Relaxed surfaces of WAs2 (C2/m)

Miller indices refer to the conventional cell with roughly a = 9.1 Å, b = 3.3 Å, c = 7.7 Å, beta = 119.4°. A slab's termination, or an adsorbate's site, needn't be the most stable one. Unless it was free, the lattice is the bulk crystal's, which may come from another functional.

A (20-1) slab with H2O added as an adsorbate (As16H2OW8), relaxed in r2SCAN with the first 12 atoms held:
27
Lattice="6.6997 0 0 1.6749 6.7607 0 0 0 21.9516" pbc="T T F"
As 3.35 0.909 6.035
As 6.7 0.909 6.035
As 1.675 4.04 6.246
As 5.025 4.04 6.246
W 3.35 5.881 7.12
W 6.7 5.881 7.12
W 1.675 1.861 7.931
W 5.025 1.861 7.931
As 3.35 3.744 8.518
As 6.7 3.744 8.518
As 1.675 6.682 8.872
As 5.025 6.682 8.872
As 1.677 1.605 10.602
As 5.03 1.611 10.603
As 3.355 4.489 10.947
As 6.699 4.519 10.913
W 1.68 6.403 11.48
W 5.026 6.415 11.503
W 6.71 2.402 12.344
W 3.341 2.384 12.453
As 1.625 4.296 13.183
As 5.078 4.306 13.193
As 1.634 0.503 13.387
As 5.072 0.518 13.373
O 3.296 2.491 14.83
H 3.806 3.283 15.081
H 3.789 1.724 15.173

A (20-1) slab with H2O added as an adsorbate (As16H2OW8), relaxed in r2SCAN with the first 12 atoms held:
27
Lattice="6.6997 0 0 1.6749 6.7607 0 0 0 21.9516" pbc="T T F"
As 3.35 0.909 6.035
As 6.7 0.909 6.035
As 1.675 4.04 6.246
As 5.025 4.04 6.246
W 3.35 5.881 7.12
W 6.7 5.881 7.12
W 1.675 1.861 7.931
W 5.025 1.861 7.931
As 3.35 3.744 8.518
As 6.7 3.744 8.518
As 1.675 6.682 8.872
As 5.025 6.682 8.872
As 1.675 1.592 10.58
As 5.026 1.594 10.579
As 3.345 4.531 10.934
As 6.695 4.531 10.932
W 1.674 6.414 11.52
W 5.025 6.413 11.521
W 3.347 2.39 12.334
W 6.7 2.393 12.333
As 1.678 4.23 13.182
As 5.028 4.233 13.203
As 1.672 0.601 13.418
As 5.022 0.605 13.417
H 7.594 6.162 15.804
O 1.492 5.508 16.183
H 2.33 5.973 16.256

A (20-1) slab with NH3 added as an adsorbate (As16H3NW8), relaxed in r2SCAN with the first 12 atoms held:
28
Lattice="6.6997 0 0 1.6749 6.7607 0 0 0 21.9516" pbc="T T F"
As 3.35 0.909 6.035
As 6.7 0.909 6.035
As 1.675 4.04 6.246
As 5.025 4.04 6.246
W 3.35 5.881 7.12
W 6.7 5.881 7.12
W 1.675 1.861 7.931
W 5.025 1.861 7.931
As 3.35 3.744 8.518
As 6.7 3.744 8.518
As 1.675 6.682 8.872
As 5.025 6.682 8.872
As 1.673 1.608 10.611
As 5.029 1.607 10.609
As 6.688 4.518 10.915
As 3.357 4.491 10.954
W 1.667 6.404 11.474
W 5.034 6.427 11.501
W 6.704 2.403 12.354
W 3.344 2.401 12.489
As 1.611 4.318 13.185
As 5.088 4.321 13.189
As 1.618 0.485 13.378
As 5.082 0.517 13.38
N 3.337 2.443 14.807
H 3.333 1.504 15.201
H 2.518 2.94 15.155
H 4.16 2.933 15.156

A (20-1) slab with NH3 added as an adsorbate (As16H3NW8), relaxed in r2SCAN with the first 12 atoms held:
28
Lattice="6.6997 0 0 1.6749 6.7607 0 0 0 21.9516" pbc="T T F"
As 3.35 0.909 6.035
As 6.7 0.909 6.035
As 1.675 4.04 6.246
As 5.025 4.04 6.246
W 3.35 5.881 7.12
W 6.7 5.881 7.12
W 1.675 1.861 7.931
W 5.025 1.861 7.931
As 3.35 3.744 8.518
As 6.7 3.744 8.518
As 1.675 6.682 8.872
As 5.025 6.682 8.872
As 1.676 1.594 10.579
As 5.024 1.593 10.578
As 3.345 4.534 10.931
As 6.694 4.535 10.933
W 1.676 6.414 11.521
W 5.022 6.417 11.523
W 3.349 2.398 12.331
W 6.697 2.395 12.33
As 1.676 4.235 13.205
As 5.027 4.23 13.183
As 1.67 0.609 13.419
As 5.023 0.607 13.417
H 4.412 6.043 16.015
N 5.103 5.325 16.202
H 6.008 5.78 16.183
H 4.948 4.989 17.144
